Relaxed point defects in TeSe6Cl2 (C2/c)

Each is one defect in a periodic cell, named by the atoms that it adds and removes. Nearby atoms may have rearranged, and its site needn't be the most stable one. Unless it was free, the lattice is the bulk crystal's, which may come from another functional.

Zr in place of one Se atom (Cl12Se35Te6Zr, charge -2), loosely relaxed in r2SCAN+rVV10:
54
Lattice="0 10.6332 0 -8.5058 0 -9.3181 -10.1351 5.3166 9.9197" pbc="T T T"
Cl -7.182 1.176 -6.806
Te -9.665 1.198 -6.671
Se -9.077 8.324 -5.957
Se -5.097 9.36 -5
Se -9.217 2.631 -4.504
Se -9.922 6.692 -4.475
Se -5.616 3.272 -4.435
Se -11.205 3.363 -3.588
Se -5.401 7.541 -3.531
Se -11.779 7.597 -3.458
Cl -8.828 9.728 -2.855
Cl -14.808 3.975 -2.69
Cl -2.695 4.327 -2.315
Te -5.188 4.476 -2.172
Se -12.17 12.325 -2.222
Cl -7.7 4.519 -1.978
Se -3.995 7.839 -1.694
Te -10.954 9.24 -1.556
Cl -13.466 9.039 -1.185
Se -17.02 7.401 -0.932
Se -4.797 2.574 -0.443
Se -7.344 8.632 -0.297
Se -5.147 9.345 -0.262
Se -12.745 5.179 -0.056
Se -11.192 12.29 -0.089
Se -0.411 6.745 -0.041
Se -6.844 12.239 -0.019
Se -10.378 7.406 0.252
Se -16.899 13.1 0.375
Se -1.39 2.885 0.632
Se -17.966 8.969 0.555
Se -14.652 4.324 1.025
Se -8.019 3.125 1.348
Se -1.646 8.237 1.291
Te -7.887 6.849 1.466
Cl -5.443 6.297 1.832
Zr -12.28 14.021 1.781
Se -13.197 9.309 2.126
Cl -10.438 4.802 2.603
Cl -3.632 12.155 2.712
Cl -16.13 11.413 3.045
Cl -10.962 12.065 2.962
Te -13.681 11.61 3.218
Se -6.885 3.292 3.371
Se -7.256 8.05 3.792
Se -12.306 8.343 4.042
Se -12.94 14.652 4.435
Se -7.751 12.217 4.745
Se -8.997 8.987 4.973
Se -14.04 7.093 5.067
Se -9.588 13.156 5.782
Se -9.845 7.331 6.455
Te -8.583 14.725 7.626
Cl -11.06 15.097 7.999

N in place of one Se atom (Cl12NSe35Te6, charge -1), loosely relaxed in r2SCAN+rVV10:
54
Lattice="0 10.6332 0 -8.5058 0 -9.3181 -10.1351 5.3166 9.9197" pbc="T T T"
Cl -6.871 1.304 -7.151
Te -9.353 1.344 -6.674
Se -8.823 8.578 -5.857
N -9.033 2.537 -5.136
Se -4.967 9.037 -4.605
Se -10.407 3.517 -4.523
Se -9.776 6.925 -4.481
Se -6.051 2.591 -4.305
Se -11.855 7.764 -3.988
Se -5.909 7.402 -3.197
Se -11.732 12.764 -3.148
Cl -2.936 4.122 -2.572
Te -5.438 4.096 -2.233
Cl -9.004 9.584 -2.209
Cl -15.119 4.073 -1.992
Te -11.511 9.497 -2.05
Cl -7.88 4.18 -1.771
Cl -14.001 9.375 -1.814
Se -4.589 7.42 -1.274
Se -10.679 12.636 -1.021
Se -17.186 7.459 -0.808
Se -4.81 2.316 -0.425
Se -10.973 7.83 -0.102
Se -0.658 6.936 0.14
Se -5.555 9.062 0.103
Se -17.236 13.09 0.154
Se -11.722 3.642 0.281
Se -6.841 12.131 0.29
Se -12.986 6.885 0.489
Se -18.128 9.152 0.514
Se -1.499 2.97 0.644
Se -7.624 8.229 0.668
Se -13.787 13.404 0.805
Se -1.595 8.599 1.512
Se -7.675 3.21 1.665
Se -14.045 8.523 1.793
Cl -4.723 6.502 2.409
Te -7.21 6.529 2.614
Cl -3.385 11.735 2.652
Cl -10.899 11.83 2.714
Cl -9.706 6.563 2.811
Te -13.401 11.812 2.844
Cl -15.895 11.803 3.003
Se -6.423 3.166 3.633
Se -12.97 8.482 3.873
Se -6.777 8.128 4.637
Se -13.023 13.539 4.777
Se -7.504 12.216 4.998
Se -14.15 6.904 5.147
Se -8.82 9.059 5.147
Se -9.544 13.144 5.509
Se -9.887 7.467 6.504
Te -9.108 14.773 7.512
Cl -11.606 14.789 7.673

N in place of one Se atom (Cl12NSe35Te6, charge +1), loosely relaxed in r2SCAN+rVV10:
54
Lattice="0 10.6332 0 -8.5058 0 -9.3181 -10.1351 5.3166 9.9197" pbc="T T T"
Se -10.025 8.68 -7.632
Cl -7.076 1.205 -6.954
Te -9.455 1.34 -6.508
Se -8.675 8.455 -5.761
N -9.088 2.868 -5.231
Se -4.929 8.944 -4.763
Se -9.825 6.91 -4.38
Se -5.809 2.663 -4.2
Se -10.105 3.408 -3.983
Se -11.875 7.842 -4
Se -5.778 7.3 -3.315
Se -11.851 12.549 -3.348
Cl -2.728 3.875 -2.309
Cl -15.167 4.029 -2.055
Te -5.181 4.069 -2.086
Cl -9.05 9.513 -2.11
Cl -7.697 4.26 -1.912
Te -11.542 9.385 -1.909
Cl -14.034 9.341 -1.794
Se -4.578 7.487 -1.313
Se -10.684 12.879 -1.29
Se -4.845 2.195 -0.315
Se -11.903 3.787 0.018
Se -11.112 7.62 -0.046
Se -5.66 9.077 0.026
Se -17.289 13.182 0.141
Se -0.705 7.078 0.161
Se -6.961 12.165 0.305
Se -13.202 6.786 0.432
Se -13.801 13.244 0.544
Se -18.1 9.059 0.636
Se -7.667 8.146 0.662
Se -1.464 3.005 0.833
Se -7.749 3.288 1.644
Se -14.129 8.461 1.8
Cl -4.694 6.607 2.447
Cl -10.746 12.07 2.384
Te -7.194 6.538 2.652
Te -13.208 11.8 2.651
Cl -9.684 6.523 2.837
Cl -15.706 11.679 2.774
Cl -3.506 12.251 2.973
Se -6.566 3.212 3.648
Se -12.887 8.438 3.773
Se -12.955 13.604 4.538
Se -6.806 8.118 4.683
Se -7.585 12.178 4.948
Se -13.998 6.891 5.149
Se -8.83 9.085 5.189
Se -9.64 13.041 5.509
Se -9.955 7.51 6.519
Te -9.182 14.764 7.41
Cl -11.653 14.832 7.59
Se -8.752 7.392 8.519

N in place of one Se atom (Cl12NSe35Te6, atomic moments summing to 0.7 μB), relaxed in r2SCAN+rVV10:
54
Lattice="0 10.6332 0 -8.5058 0 -9.3181 -10.1351 5.3166 9.9197" pbc="T T T"
Se -9.93 8.74 -7.676
Cl -7.038 1.236 -7.031
Te -9.43 1.438 -6.509
Se -8.627 8.588 -5.762
N -8.951 2.916 -5.243
Se -5.054 8.946 -4.767
Se -9.827 7.068 -4.407
Se -5.847 2.62 -4.225
Se -10.104 3.649 -4.17
Se -11.865 8.037 -4.06
Se -6.011 7.328 -3.343
Se -11.551 12.684 -3.099
Cl -2.647 3.764 -2.472
Te -5.098 4.082 -2.188
Cl -9.089 9.613 -2.064
Cl -15.171 3.935 -2.033
Cl -7.562 4.374 -1.877
Te -11.589 9.506 -1.912
Cl -14.083 9.367 -1.819
Se -4.76 7.456 -1.377
Se -10.54 12.78 -0.975
Se -4.807 2.302 -0.304
Se -11.108 7.654 -0.132
Se -5.722 9.131 -0.051
Se -11.836 3.674 0.248
Se -0.707 7.004 0.231
Se -6.921 12.199 0.208
Se -17.268 13.015 0.151
Se -13.174 6.776 0.37
Se -18.105 9.083 0.551
Se -1.464 2.971 0.75
Se -7.716 8.231 0.669
Se -13.802 13.199 0.684
Se -7.831 3.25 1.57
Se -14.113 8.427 1.757
Cl -4.634 6.738 2.349
Te -7.125 6.549 2.566
Cl -10.849 11.871 2.625
Cl -9.611 6.421 2.77
Te -13.34 11.713 2.781
Cl -15.839 11.591 2.889
Cl -3.46 12.305 3.003
Se -6.648 3.179 3.575
Se -12.903 8.327 3.754
Se -6.783 8.107 4.631
Se -13.081 13.498 4.683
Se -7.668 12.171 4.906
Se -14.065 6.8 5.105
Se -8.842 8.989 5.14
Se -9.683 13.1 5.51
Se -9.884 7.378 6.486
Te -9.161 14.693 7.508
Cl -11.647 14.759 7.697
Se -8.707 7.391 8.509
